Relaxed structures from a DFT study of an O vacancy near the interface of amorphous Al2O3 on amorphous SiO2

They can include metastable forms and reference structures, such as a clean host or a free molecule. Learned potentials proposed many of the starting structures, and made any amorphous part.

A periodic cell (Al104O295Si70, charge +1, net moment 1 μB), relaxed in HSE06:
469
Lattice="11 11 0 -11 11 0 0 0 24.3453" pbc="T T T"
Al 2.415 19.396 0.036
Al -5.608 11.99 0.127
Al 5.316 11.986 0.134
Al 2.485 13.911 0.146
Al 2.513 2.866 0.175
O 2.673 6.361 0.239
Si -3.791 7.43 0.235
Al 2.094 8.373 0.159
O 2.911 17.325 0.2
Si 7.051 7.463 0.282
O -6.776 8.697 0.335
O 3.954 8.743 0.308
O 1.058 1.909 0.375
Si -2.049 5.137 0.397
O 1.017 12.986 0.358
Si -2.176 16.197 0.419
O -6.88 13.166 0.506
O 4.062 13.172 0.519
O -8.586 10.274 0.588
Al 6 15.816 0.566
Al -5.078 15.875 0.627
O 2.067 10.221 0.654
Al -10.097 11.174 0.759
Al 0.576 11.292 0.811
Al -0.496 13.849 0.838
Al -0.463 2.778 0.853
O -3.332 4.388 1.087
O -4.85 6.537 1.134
O -3.42 15.383 1.134
O 6.014 6.584 1.227
O -2.821 8.317 1.232
O 8.054 8.344 1.247
O -1.376 12.41 1.221
O 9.43 12.537 1.181
Al -1.184 18.782 1.223
Al -1.069 7.782 1.256
O -1.29 6.044 1.555
Al -7.136 9.984 1.61
Al 3.638 10.071 1.56
O -1.512 17.063 1.649
O -5.843 11.18 1.725
O 5.041 11.157 1.719
O 1.896 18.99 1.685
O 2.636 3.644 1.796
O 2.629 14.73 1.757
O 1.882 7.99 1.871
Al 2.395 17.303 1.926
Al 2.38 6.32 2.035
O -5.595 15.124 2.11
O 5.446 15.121 2.054
Al -6.82 13.926 2.205
Al 4.159 13.979 2.182
O -0.06 3.534 2.392
O -0.106 14.567 2.392
O -10.356 10.839 2.506
O -0.488 8.567 2.635
O 0.519 10.906 2.578
Al -2.457 12.249 2.566
Al 8.487 12.27 2.564
O -0.469 19.512 2.59
Al -3.559 9.091 2.827
O -3.479 10.829 2.757
O 7.448 10.852 2.758
Al -5.549 6.767 2.888
O -5.166 8.45 2.881
Al 7.39 9.109 2.853
Al 1.23 9.262 2.941
O 1.169 16.55 2.921
Al 1.275 20.163 2.874
Al -3.875 4.115 2.994
Al -0.65 5.135 2.994
O 1.211 5.494 3.026
Al 5.435 6.78 2.99
O 5.808 8.453 3.026
O -3.901 13.262 3.025
Al -3.884 15.113 3.004
Al -0.706 16.17 2.978
O 7.064 13.28 3.074
Al 1.522 3.648 3.236
O 3.7 6.407 3.234
O -7.907 9.854 3.177
O 3.006 9.959 3.189
Al -5.053 11.847 3.248
Al 5.886 11.86 3.233
Al 1.504 14.712 3.185
O 3.704 17.43 3.168
O -2.24 4.412 3.628
O -6.566 12.96 3.643
O 4.401 13.011 3.618
O -2.256 15.395 3.679
Al 0.32 0.844 3.92
O 1.65 1.972 3.935
O -4.637 5.608 3.909
O 1.646 13.031 3.886
Al 0.292 11.938 3.983
O 9.6 12.348 3.954
O -1.438 12.385 4.002
O -4.633 16.595 3.961
O -2.615 8.39 4.097
O 8.401 8.41 4.083
O -0.845 6.278 4.3
O -0.843 17.27 4.324
Al -0.8 18.998 4.333
Al -0.81 8.004 4.366
O 2.757 15.094 4.418
O 2.792 4.033 4.453
O 0.988 19.536 4.513
O 0.952 8.582 4.565
Al -7.124 10.276 4.689
Al 3.844 10.313 4.688
O -5.432 10.81 4.666
O 5.527 10.859 4.675
Al 3.033 5.72 4.821
Al 3.043 16.77 4.786
Al -7.826 13.314 5.015
Al 3.138 13.36 4.987
Al -1.868 5.191 5.327
Al -1.883 16.197 5.344
Al -1.585 2.376 5.391
O -0.153 3.376 5.37
O -0.135 14.275 5.438
O -10.748 10.878 5.451
O 0.225 10.931 5.49
Al -1.621 13.372 5.457
O -7.434 8.797 5.622
O 3.556 8.82 5.608
O -7.993 11.517 5.611
O 2.969 11.556 5.603
Al -4.778 5.941 5.753
Al -3.113 8.211 5.811
Al 7.891 8.224 5.797
O 4.415 16.715 5.818
Al -4.776 16.937 5.791
O 4.411 5.698 5.852
O -2.642 3.645 6.008
O -3.009 6.381 5.979
Al 1.882 8.328 5.99
O -2.996 17.402 6.018
Al 1.877 19.326 5.978
O 2.004 6.586 6.142
O -3.025 10.038 6.11
O 7.97 10.05 6.094
O -2.643 14.664 6.061
O 2.003 17.588 6.133
O -4.893 7.732 6.163
O 6.104 7.732 6.157
O -1.182 8.333 6.2
Al -4.492 11.03 6.225
Al 6.499 11.04 6.217
O -1.165 19.355 6.176
Al 9.691 10.428 6.433
Al -1.319 10.442 6.466
Al -9.405 11.143 6.588
Al 1.586 11.156 6.609
O -4.435 12.677 6.566
O 6.57 12.672 6.605
O -0.716 5.492 6.718
O 9.519 12.243 6.714
O -7.462 13.947 6.708
O 3.518 13.978 6.677
O -0.708 16.474 6.718
O -1.544 12.237 6.782
Al -6.266 8.525 6.901
Al 4.73 8.535 6.88
Al -0.025 3.941 7.006
Al -0.021 14.926 7.033
O -4.896 15.596 7.046
O 6.101 15.595 7.007
Al 7.117 14.175 7.141
Al -3.895 14.165 7.165
Al 4.345 4.54 7.297
O -5.398 10.001 7.263
O 5.6 10.002 7.254
Al 4.342 15.553 7.268
O -9.307 9.51 7.355
O 1.693 9.516 7.361
Al -1.184 6.913 7.629
Al -1.196 17.9 7.616
O 1.267 1.457 7.69
O 1.546 4.23 7.666
O 1.264 12.464 7.716
O 1.546 15.238 7.683
Al 1.845 5.938 7.869
Al 1.84 16.945 7.864
O -0.875 10.481 8.197
O 10.107 10.493 8.173
Al 2.517 13.818 8.248
Al -0.491 1.319 8.321
Al 2.511 2.805 8.25
O 3.549 16.874 8.333
O -0.878 3.117 8.351
O 3.545 5.863 8.352
Al -0.494 12.319 8.351
O -0.875 14.116 8.382
O 0.463 6.96 8.465
O -2.24 8.122 8.528
O 3.996 8.744 8.511
O -6.999 8.752 8.527
O 0.45 17.961 8.462
O -2.246 19.12 8.509
O -2.284 5.706 8.752
O -2.291 16.703 8.756
O 7.365 14.31 8.943
Al -8.566 9.385 9.021
Al 2.434 9.378 9.022
Al -5.289 9.609 9.008
Al 5.707 9.602 8.996
O -3.641 14.292 8.963
O -6.74 14.613 8.991
O 4.26 14.616 8.966
Al -2.066 9.713 9.239
Al 8.928 9.714 9.217
Al -2.018 4.054 9.335
O -3.679 10.39 9.329
O 7.315 10.385 9.319
Al -2.025 15.054 9.345
Al -3.255 7.003 9.421
Al -3.255 18.008 9.421
O -4.778 7.92 9.634
O 6.216 7.916 9.629
O -5.943 11.114 9.725
O 5.052 11.105 9.714
Al 5.836 14.652 9.828
O 1.926 2.725 9.937
O 1.933 13.732 9.936
Al -5.164 14.649 9.851
O -8.574 10.861 9.968
O 2.423 10.854 9.966
Al 3.721 5.327 10.139
Al 3.723 16.337 10.126
O -0.17 1.036 10.162
O 1.75 5.446 10.165
Al 0.678 6.875 10.246
O -0.167 12.035 10.181
O 1.755 16.46 10.155
Al 0.669 17.882 10.245
O 1.897 8.201 10.313
O 1.894 19.207 10.305
O -5.382 16.289 10.407
O 5.619 16.291 10.39
Al -4.332 11.64 10.526
Al 6.662 11.637 10.513
O -1.475 9.871 10.844
O 9.523 9.868 10.822
Al -9.425 12.237 10.811
Al 1.584 12.243 10.807
O -1.23 4.152 10.885
O -2.707 12.219 10.924
O 8.288 12.217 10.908
O -1.235 15.165 10.891
O -3.22 6.741 11.149
O 3.999 6.861 11.131
Al -6.977 10.826 11.113
Al 4.02 10.821 11.103
O -5.079 13.401 11.116
O 5.921 13.407 11.097
O 4.006 17.864 11.122
Al -5.14 6.966 11.232
Al 5.856 6.968 11.229
O -0.682 7.249 11.187
Si -1.347 11.416 11.209
Si 9.649 11.414 11.188
O -3.222 17.758 11.151
O -0.685 18.26 11.2
Al 1.519 3.955 11.277
Al 1.522 14.964 11.268
Si 2.929 7.975 11.63
Si 2.933 18.976 11.617
O 3.322 4.146 11.683
O 3.322 15.161 11.677
O -7.307 9.315 11.865
O 3.68 9.319 11.876
O -5.192 10.913 11.949
O 5.802 10.915 11.939
O 3.092 11.99 12.043
O -7.923 11.969 12.073
O 0.939 2.364 12.186
O -3.412 3.976 12.242
Si -1.943 7.066 12.154
O 0.943 13.373 12.183
O -3.413 14.978 12.247
Si -1.951 18.077 12.165
Si -1.831 4.281 12.384
Si -1.833 15.291 12.389
O 0.913 4.955 12.607
Si -4.561 13.952 12.611
Si 6.429 13.958 12.596
O 0.908 15.964 12.592
O -0.81 11.628 12.716
O 10.186 11.617 12.697
O 1.999 7.372 12.789
O -4.978 7.745 12.805
O 6.002 7.752 12.8
O 2.003 18.377 12.772
O -1.734 5.74 13.047
O -1.744 16.748 13.053
O -2.414 8.234 13.16
O -2.437 19.227 13.189
Si -0.218 1.999 13.303
Si 3.708 4.015 13.277
Si -0.211 13.018 13.303
O -5.69 14.854 13.338
O 5.305 14.865 13.324
Si 3.701 15.026 13.272
O -1.268 3.188 13.398
O -1.268 14.199 13.401
Si -4.905 11.236 13.508
Si 6.081 11.24 13.498
O -4.141 12.68 13.52
O 6.841 12.686 13.509
Si 1.653 5.974 13.577
Si 1.643 16.986 13.564
Si -7.756 12.098 13.704
Si 3.236 12.103 13.675
Si -3.911 8.4 13.809
Si 7.057 8.403 13.818
O 3.083 5.3 14.041
O -7.886 13.682 14
O 3.112 13.684 13.987
O 3.068 16.304 14.042
O -4.107 10.003 14.126
O 6.88 10.012 14.12
O -6.344 11.495 14.191
O 4.638 11.491 14.179
O 2.106 11.193 14.372
O -8.859 11.206 14.458
O 0.154 1.731 14.841
O 0.722 6.379 14.818
O 0.169 12.765 14.843
O 0.688 17.418 14.772
O -3.944 7.724 15.281
O 6.942 7.738 15.293
Si 1.087 11.648 15.543
Si -9.929 11.643 15.59
Si 0.005 6.53 16.234
O 0.253 10.432 16.153
Si -0.007 17.535 16.205
O 0.271 21.387 16.16
O -1.199 16.463 16.445
O -1.204 5.48 16.487
O -0.577 8.023 16.456
O -0.632 19.01 16.456
O 1.956 12.335 16.696
O -9.159 12.351 16.797
Si -4.14 7.844 16.87
Si 6.867 7.892 16.895
Si 3.923 6.915 17.242
O -5.593 7.242 17.247
O -3.943 9.422 17.325
Si -0.292 9.393 17.257
O 7.155 9.467 17.288
O 1.141 17.261 17.295
Si -0.286 20.359 17.27
O 1.112 6.253 17.369
O 5.421 7.459 17.483
O 3.012 8.246 17.482
O -3.179 6.778 17.623
O -2.861 12.183 17.553
O 8.183 12.229 17.617
O -3.201 17.747 17.559
O 1.738 3.748 17.748
O 1.677 14.711 17.7
Si -2.171 16.526 17.745
Si -2.156 5.556 17.801
O -7.789 8.274 17.92
O -2.826 15.02 17.892
O -2.796 4.053 17.995
O -1.572 9.976 18.024
Si 1.889 2.204 18.138
O 9.487 10.021 18.065
Si -3.049 10.598 18.056
Si 8.005 10.628 18.078
Si 1.886 13.168 18.052
Si 1.872 5.233 18.34
O 3.41 5.777 18.348
Si -6.78 7.061 18.293
Si 1.851 16.21 18.266
O 3.414 16.643 18.283
O 0.742 19.998 18.447
O 0.748 9.12 18.462
Si -3.002 13.528 18.52
Si 8.027 13.55 18.608
Si 2.31 8.937 18.734
O -7.681 12.984 18.863
O 3.276 12.97 18.858
Si -8.766 8.973 18.988
O 2.978 10.36 18.959
O 0.736 12.5 19.013
O -1.292 17 19.029
O -1.247 6.066 19.066
O 0.769 1.669 19.203
O -8.309 10.48 19.231
O -4.491 13.305 19.153
O 6.546 13.314 19.254
O -3.699 10.811 19.543
O 7.302 10.793 19.542
O 1.105 16.22 19.711
O 1.114 5.205 19.785
O -6.271 7.222 19.841
Si 3.369 11.662 19.803
O -1.95 13.43 19.777
O -1.927 2.447 19.866
Si -7.649 11.759 19.92
O 2.475 8.032 20.091
Si -4.66 11.999 20.112
O -6.142 11.416 20.248
Si 6.362 11.97 20.161
Si -0.336 5.675 20.335
O 4.856 11.455 20.276
Si -0.34 16.685 20.3
O 2.364 19.114 20.357
Si 0.741 12.208 20.617
Si 0.814 1.376 20.811
O 2.277 11.831 21.013
Si -7.31 7.503 21.057
O -0.276 11.056 21.115
O -1.23 15.613 21.12
O -1.297 4.683 21.151
O -8.606 12.174 21.186
Si -1.327 14.032 21.156
O -0.052 0.13 21.329
Si -1.398 3.097 21.259
O 0.205 13.529 21.358
O -0.032 17.784 21.408
O 0.055 6.731 21.51
O 0.126 2.629 21.556
Si 2.941 7.771 21.579
O -4.354 12.486 21.599
O 6.676 12.319 21.674
O 3.382 17.186 21.921
O 3.158 6.244 22
O -6.647 8.601 22.042
O 4.226 8.632 21.998
O -1.08 8.887 22.121
O -1.052 19.951 22.109
Si -1.023 10.483 22.44
O -2.185 13.569 22.442
O -2.37 2.744 22.492
Si 0.071 7.894 22.576
O 1.727 8.347 22.636
Si 10.112 10.476 22.565
Si 0.008 18.833 22.619
O -2.526 10.998 22.667
O 8.661 11.139 22.791
Si -3.278 12.429 22.776
Si 7.735 12.447 22.862
O 1.518 19.306 22.939
O 2.509 15.057 23.244
O 2.438 4.044 23.3
Si -5.903 9.14 23.335
Si 3.444 16.354 23.296
Si 3.298 5.381 23.376
Si 4.899 9.168 23.36
O -5.821 10.712 23.354
O 4.967 10.74 23.362
O -4.479 8.367 23.505
O 6.313 8.403 23.581
O 4.982 15.905 23.576
O 4.844 5.019 23.673
O -0.201 10.601 23.79
O -2.785 6.336 23.869
O -3.084 17.278 23.896
O -0.154 21.468 23.986
O -0.553 18.343 24.054
O -0.957 4.145 24.208
O 0.034 7.746 24.207
O -4.061 12.689 24.159
O 6.867 12.665 24.202
O -1.099 15.18 24.234

A periodic cell (Al104O295Si70), relaxed in HSE06:
469
Lattice="11 11 0 -11 11 0 0 0 24.3453" pbc="T T T"
Al 2.384 8.387 0.043
Al 2.501 2.929 0.131
Al -5.647 12.015 0.127
Al 5.346 11.975 0.103
Al 2.372 19.425 0.06
O 2.874 6.336 0.18
Al 2.505 13.904 0.15
O 2.878 17.343 0.225
Si -3.888 7.424 0.276
Si 7.133 7.418 0.256
O 4.184 8.69 0.276
O 1.046 1.973 0.373
Si -2.121 5.159 0.424
O -6.829 8.728 0.369
O 1.052 12.946 0.38
Si -2.103 16.146 0.42
O -6.928 13.174 0.509
O 4.083 13.15 0.502
O -8.65 10.304 0.608
O 2.386 10.269 0.609
Al -5.003 15.825 0.579
Al 5.986 15.831 0.605
Al -10.152 11.233 0.764
Al 0.896 11.206 0.766
Al -0.491 2.814 0.853
Al -0.481 13.797 0.86
O -3.357 15.355 1.146
O -3.366 4.354 1.151
O 6.065 6.547 1.173
O -4.948 6.552 1.202
Al -1.164 7.767 1.239
O -1.558 12.532 1.2
O 9.465 12.52 1.2
Al -1.15 18.755 1.241
O -2.919 8.311 1.272
O 8.095 8.297 1.265
O -1.458 6.041 1.647
Al -7.191 10.043 1.609
Al 3.853 9.969 1.593
O -1.435 17.028 1.643
O 1.885 7.979 1.698
O -5.872 11.208 1.736
O 5.141 11.168 1.714
O 1.855 19.003 1.708
O 2.637 3.726 1.757
O 2.642 14.678 1.778
Al 2.391 6.29 1.921
Al 2.385 17.328 1.955
O -5.566 15.113 2.069
O 5.429 15.104 2.088
Al 4.176 13.931 2.177
Al -6.836 13.96 2.18
O -0.089 3.548 2.404
O -0.075 14.541 2.407
O -10.397 10.865 2.514
O 0.635 10.854 2.513
O -0.47 8.52 2.601
Al -2.499 12.268 2.582
Al 8.505 12.26 2.574
O -0.489 19.526 2.612
Al 7.405 9.088 2.835
O -3.519 10.842 2.793
O 7.491 10.83 2.781
O 1.184 5.536 2.944
Al -5.572 6.777 2.944
Al 5.433 6.769 2.911
O 5.792 8.46 2.929
Al -3.596 9.099 2.851
Al 1.273 9.176 2.872
Al 1.246 20.195 2.887
Al -3.879 4.104 3.006
Al -0.688 5.149 2.992
O -5.195 8.458 2.985
Al -3.872 15.114 2.997
Al -0.678 16.137 3.001
O 1.195 16.529 2.958
O -3.921 13.276 3.102
O 7.078 13.262 3.089
Al 1.513 3.69 3.188
O 3.69 6.42 3.173
O -7.941 9.883 3.184
O 3.086 9.851 3.171
Al 5.922 11.846 3.245
Al 1.523 14.682 3.202
O 3.681 17.442 3.207
Al -5.085 11.871 3.263
O -6.595 13.001 3.629
O 4.409 12.969 3.624
O -2.251 4.386 3.689
O -2.246 15.384 3.687
Al 0.31 0.882 3.929
O 1.649 2.002 3.884
O -4.644 5.602 3.941
Al 0.321 11.865 3.922
O 1.645 13 3.916
O -4.637 16.612 3.923
O -1.397 12.354 3.973
O 9.588 12.354 3.979
O -2.603 8.395 4.093
O 8.377 8.383 4.093
O -0.839 6.264 4.327
Al -0.799 7.992 4.335
O -0.835 17.262 4.331
Al -0.812 18.989 4.343
O 2.756 4.069 4.428
O 2.772 15.066 4.44
O 0.983 8.548 4.515
O 0.97 19.549 4.526
Al -7.146 10.288 4.692
Al 3.863 10.28 4.68
O -5.465 10.846 4.685
O 5.548 10.825 4.675
Al 3.032 5.752 4.772
Al 3.024 16.751 4.8
Al -7.858 13.34 4.986
Al 3.154 13.333 4.992
Al -1.878 5.185 5.345
Al -1.598 2.364 5.424
O -0.131 3.297 5.421
Al -1.589 13.383 5.404
O -0.146 14.358 5.401
Al -1.87 16.185 5.351
O -10.763 10.897 5.459
O 0.246 10.888 5.453
O -7.447 8.804 5.62
O 3.562 8.803 5.622
O -8.024 11.537 5.598
O 2.99 11.526 5.596
O 4.404 5.701 5.814
Al -4.784 5.937 5.768
Al -3.107 8.212 5.803
Al 7.884 8.209 5.805
O 4.399 16.719 5.841
Al -4.783 16.936 5.758
O -3.001 6.386 6.011
Al 1.876 8.327 5.971
O -3.007 17.383 6.006
Al 1.868 19.325 5.98
O -2.629 3.644 6.064
O 1.996 6.586 6.114
O -3.029 10.039 6.108
O 7.969 10.035 6.109
O -2.634 14.645 6.057
O -4.894 7.727 6.16
O 6.1 7.726 6.162
O -1.163 8.34 6.18
Al -4.501 11.028 6.229
Al 6.502 11.028 6.222
O 1.988 17.588 6.152
O -1.175 19.342 6.191
Al -1.31 10.433 6.431
Al 9.686 10.422 6.448
Al -9.417 11.149 6.59
Al 1.591 11.145 6.585
O -4.439 12.661 6.62
O 6.561 12.666 6.595
O -0.706 5.47 6.722
O -1.495 12.24 6.725
O -7.485 13.961 6.684
O 3.519 13.958 6.689
O -0.72 16.485 6.745
O 9.486 12.226 6.75
Al -6.274 8.516 6.889
Al 4.731 8.528 6.896
Al -0.03 3.916 7.029
Al -0.028 14.935 7.026
O -4.908 15.587 7.012
O 6.09 15.587 7.018
Al -3.892 14.166 7.155
Al 7.104 14.164 7.155
Al 4.333 4.544 7.262
O -5.408 9.989 7.257
O 5.601 9.997 7.266
Al 4.33 15.546 7.277
O -9.316 9.514 7.355
O 1.689 9.51 7.352
Al -1.189 6.901 7.609
Al -1.2 17.911 7.636
O 1.261 1.452 7.707
O 1.537 4.228 7.683
O 1.265 12.453 7.696
O 1.539 15.233 7.685
Al 1.834 5.939 7.828
Al 1.825 16.944 7.885
Al 2.51 2.807 8.248
O -0.892 10.485 8.171
O 10.111 10.476 8.191
Al 2.508 13.807 8.246
Al -0.497 1.307 8.337
O 3.534 5.869 8.323
Al -0.495 12.313 8.322
O -0.881 3.102 8.379
O -0.88 14.108 8.368
O 3.534 16.86 8.35
O 0.461 6.954 8.45
O -2.246 8.113 8.504
O -7.011 8.739 8.519
O 3.995 8.749 8.524
O 0.436 17.963 8.49
O -2.253 19.121 8.532
O -2.286 5.694 8.747
O -2.296 16.707 8.778
Al -8.574 9.381 9.017
Al 2.428 9.382 9.016
Al -5.301 9.594 8.997
Al 5.702 9.608 9.009
O -3.639 14.306 8.953
O 7.351 14.297 8.956
O -6.747 14.62 8.969
O 4.251 14.605 8.977
Al -2.077 9.707 9.208
Al 8.922 9.714 9.235
Al -2.03 4.046 9.341
O -3.691 10.377 9.316
O 7.311 10.391 9.334
Al -2.02 15.051 9.341
Al -3.254 6.996 9.407
Al -3.261 18.008 9.444
O -4.782 7.904 9.614
O 6.213 7.923 9.643
O -5.956 11.098 9.714
O 5.047 11.112 9.728
Al 5.825 14.64 9.84
Al -5.169 14.655 9.829
O 1.933 2.718 9.941
O 1.921 13.723 9.935
O -8.58 10.853 9.971
O 2.419 10.856 9.967
Al 3.714 5.33 10.113
Al 3.71 16.324 10.134
O -0.174 1.025 10.177
O 1.754 5.442 10.17
Al 0.679 6.867 10.229
O -0.175 12.026 10.161
O 1.733 16.457 10.169
O 1.887 8.203 10.299
Al 0.648 17.884 10.277
O 1.883 19.207 10.305
O -5.385 16.295 10.386
O 5.608 16.278 10.401
Al -4.343 11.632 10.504
Al 6.658 11.637 10.53
O -1.481 9.857 10.812
O 9.507 9.865 10.846
Al -9.426 12.232 10.814
Al 1.569 12.234 10.808
O -1.254 4.148 10.893
O -2.715 12.206 10.905
O 8.284 12.217 10.928
O -1.198 15.159 10.879
O -3.222 6.732 11.135
O 3.99 6.859 11.109
Al -6.983 10.82 11.11
Al 4.011 10.822 11.114
O -5.091 13.396 11.087
O 5.918 13.401 11.114
O 4 17.861 11.112
Al -5.145 6.959 11.212
Al 5.84 6.966 11.234
O -0.684 7.238 11.169
Si -1.355 11.4 11.184
Si 9.644 11.412 11.207
O -3.236 17.765 11.177
Al 1.535 3.95 11.28
Al 1.5 14.954 11.268
O -0.7 18.264 11.251
Si 2.922 7.971 11.612
Si 2.929 18.973 11.608
O 3.338 4.145 11.672
O 3.308 15.149 11.678
O -7.315 9.311 11.867
O 3.68 9.31 11.864
O -5.201 10.916 11.936
O 5.793 10.912 11.953
Si -1.944 7.062 12.138
O -7.922 11.966 12.073
O 3.065 11.966 12.072
O 0.942 2.36 12.189
O 0.927 13.357 12.181
O -3.402 14.96 12.172
Si -1.975 18.064 12.209
O -3.422 3.976 12.276
Si -1.84 4.28 12.394
Si -1.825 15.27 12.367
O 0.93 4.941 12.614
Si 6.426 13.947 12.615
Si -4.556 13.951 12.573
O 0.901 15.944 12.607
O -0.815 11.599 12.693
O 10.186 11.618 12.713
O 1.995 7.369 12.767
O 5.961 7.731 12.816
O -4.985 7.766 12.767
O 1.993 18.363 12.751
O -1.734 5.744 13.043
O -2.418 8.237 13.135
O -1.756 16.712 13.061
Si -0.214 2.004 13.309
Si 3.73 4.028 13.264
Si -0.229 12.987 13.295
O 5.291 14.846 13.335
O -5.666 14.867 13.311
Si 3.691 15.02 13.273
O -2.49 19.164 13.277
O -1.266 3.19 13.404
O -1.294 14.163 13.381
Si -4.901 11.243 13.491
Si 6.074 11.231 13.514
O -4.136 12.686 13.491
O 6.844 12.673 13.523
Si 1.67 5.974 13.569
Si 1.644 16.979 13.558
Si -7.747 12.107 13.703
Si 3.224 12.104 13.704
Si -3.917 8.409 13.776
Si 6.987 8.37 13.87
O 3.112 5.315 14.025
O -7.862 13.694 13.99
O 3.09 13.688 13.995
O 3.072 16.308 14.036
O -4.094 10.014 14.099
O 6.853 9.991 14.138
O -6.334 11.502 14.185
O 4.636 11.503 14.192
O -8.849 11.223 14.465
O 2.123 11.213 14.46
O 0.159 1.74 14.847
O 0.743 6.391 14.799
O 0.137 12.736 14.836
O 0.699 17.43 14.762
O -3.987 7.723 15.236
O 6.766 7.734 15.35
Si 1.049 11.649 15.591
Si -9.921 11.657 15.598
O 0.239 10.391 16.139
Si 0.054 6.526 16.232
Si 0.019 17.546 16.2
O 0.28 21.398 16.163
O -0.601 7.993 16.435
O -1.13 16.428 16.442
O -0.63 19.014 16.427
O -1.121 5.434 16.474
Si -4.124 7.841 16.831
O 1.806 12.348 16.806
O -9.155 12.374 16.798
Si 6.836 7.854 16.96
Si -0.299 9.351 17.248
O 1.209 6.316 17.332
O -5.572 7.275 17.271
O -3.904 9.418 17.273
O 7.137 9.435 17.32
O 1.183 17.331 17.285
Si -0.283 20.354 17.259
O -3.163 6.735 17.512
O -3.137 17.724 17.48
O -2.834 12.187 17.581
O 8.189 12.203 17.595
O 1.775 3.792 17.709
Si -2.128 5.532 17.747
O 5.508 7.336 17.729
O 1.711 14.786 17.65
Si -2.118 16.515 17.73
O -2.779 4.029 17.93
O -7.75 8.336 17.943
O -2.777 15.015 17.929
O 3.248 8.363 18.038
O -1.557 9.97 18.023
Si -3.033 10.587 18.044
Si 1.903 2.254 18.124
O 9.482 9.999 18.055
Si 8.002 10.611 18.078
Si 1.869 13.263 18.11
Si 1.889 5.27 18.333
Si -6.755 7.112 18.321
Si 1.877 16.268 18.256
O 3.437 16.698 18.297
O 0.728 9.028 18.433
O 0.746 19.985 18.43
O 3.441 5.723 18.474
Si 4.199 7.17 18.635
Si -2.974 13.521 18.564
Si 8.036 13.541 18.57
O -7.671 13.007 18.846
O 3.309 13.056 18.82
O -1.268 6.081 19.011
Si -8.77 8.998 18.997
Si 2.195 9.06 19.039
O -1.241 17.078 18.98
O 0.775 1.743 19.192
O 0.761 12.775 19.207
O -4.459 13.289 19.206
O 6.546 13.313 19.197
O -8.369 10.518 19.255
O 2.595 10.586 19.259
O -3.717 10.764 19.513
O 7.307 10.797 19.542
O 1.08 5.234 19.743
O 1.12 16.253 19.698
O -1.93 2.451 19.837
O -1.936 13.433 19.829
O -6.264 7.255 19.875
Si -7.659 11.79 19.912
Si 3.34 11.849 19.899
Si -4.654 11.949 20.12
Si 6.347 11.982 20.119
O -6.157 11.405 20.209
O 4.842 11.44 20.172
Si -0.359 5.746 20.305
Si -0.322 16.747 20.273
O 2.305 8.223 20.425
O 2.356 19.119 20.353
Si 0.814 1.422 20.795
Si 0.823 12.441 20.808
Si 3.692 7.511 20.944
O -1.28 15.711 21.048
O -1.308 4.711 21.095
Si -7.325 7.518 21.078
Si -1.412 3.136 21.223
O -8.604 12.235 21.176
O 2.415 12.305 21.175
Si -1.427 14.144 21.206
O -0.034 0.146 21.273
O 0.029 11.133 21.296
O -0.041 6.843 21.407
O -0.006 17.825 21.399
O 0.098 2.645 21.561
O -4.352 12.313 21.632
O 6.628 12.364 21.632
O 0.065 13.629 21.587
O 3.408 6.217 21.886
O 4.463 8.577 21.914
O 3.371 17.2 21.945
O -6.69 8.627 22.064
O -1.065 9.012 22.11
O -1.048 19.985 22.094
O -2.406 2.795 22.442
O -2.463 13.866 22.408
Si -0.858 10.544 22.534
Si 10.112 10.523 22.515
Si -0.004 7.893 22.617
Si 0.018 18.878 22.61
O 8.658 11.192 22.698
O -2.28 11.274 22.717
Si -3.28 12.527 22.799
Si 7.714 12.489 22.802
O 1.505 8.355 22.94
O 1.526 19.353 22.931
O 2.516 4.076 23.226
Si 3.443 5.381 23.271
Si 5.071 9.132 23.278
O 5.101 10.707 23.325
O 2.49 15.073 23.27
Si 3.424 16.371 23.326
Si -5.957 9.162 23.363
O -5.895 10.732 23.377
O -4.544 8.385 23.546
O 6.496 8.387 23.523
O -6.028 15.93 23.587
O 4.954 15.917 23.621
O -3.024 6.236 23.901
O -2.994 17.229 23.891
O -0.164 21.547 23.938
O -0.148 10.531 23.964
O -0.552 7.391 24.051
O -0.523 18.393 24.054
O -1.019 4.173 24.233
O -4.123 12.738 24.156
O 6.882 12.69 24.164
O -1.007 15.154 24.232
